Crystal record: LiScTi2O6 (Pmc21)

The starting structure is a guess, made by putting other elements into another crystal's structure, and relaxing or resizing it with learned potentials.

VASP relaxed the cell in r2SCAN, with PBE PAW potentials (Li_sv, O, Sc_sv, Ti_sv), a 520 eV cutoff, Gaussian smearing of 0.1 eV. That geometry also served for the hybrid HSE06 (VASP). A copy was also relaxed with PBEsol (VASP) and the machine-learned potential SevenNet-l3i5.

Computing times, on virtual CPUs of a shared Intel Xeon server
Method | k-points | One run
r2SCAN (VASP) | 4×6×6 | not given
PBEsol (VASP) | 4×6×6 | not given
HSE06 (VASP) | 2×3×3 | not given
SevenNet-l3i5 | n/a | 1.4 s on 1 CPU
PBEsol+DMFT (w2dynamics) | 8×6×6 | 18 min on 8 CPUs
One run is the wall time to compute the 20-atom cell from scratch, at fixed geometry with those k-points, plus any analysis of its bands, orbitals and charges, which differs between methods. DMFT's k-points and times are for primitive cells, which can have fewer atoms, and one run covers its bands and all the iterations of its loop.

The crystal is orthorhombic, Pmc21 (No. 26), with a = 7.472 Å, b = 5.089 Å, c = 5.362 Å. Its sites are Li 2a (0, 0.212, 0.007); O 2a (0, 0.150, 0.617), 2b (1/2, 0.622, 0.174), 4c (0.213, 0.585, 0.451), 4c (0.325, 0.057, 0.333); Sc 2b (1/2, 0.229, 0.048); Ti 4c (0.241, 0.733, 0.102). Li has 4 O at 1.92 to 2.11 Å; Sc has 8 O at 2.11 to 2.40 Å; Ti has 6 O at 1.82 to 2.16 Å.

Property | r2SCAN | HSE06 | PBEsol | SevenNet-l3i5
Band gap (eV) | 3.65 | 4.84 | 3.20 | n/a
Formation energy (eV/atom) | −3.378 | n/a | −3.173 | −3.051
Volume per atom (Å³) | 10.19 | n/a | 10.08 | 10.45
Harmonic-mean electron mass (m_e) | 2.598 | n/a | 2.226 | n/a

In r2SCAN the gap is indirect; the valence edge is mainly O p; the conduction edge is mainly Ti d. Dynamical mean-field theory (PBEsol+DMFT in w2dynamics; U = 4.6 eV and J = 0.57 eV on Ti d; a static U of 8 eV on O p) describes the paramagnet at 600 K. Such results depend on U and J, and a gap is typically 0.6 eV off. The paramagnet is an insulator, whose states are 3% Ti d just below the gap and 88% just above. It has a gap of about 4.5 eV and no large unscreened d moment.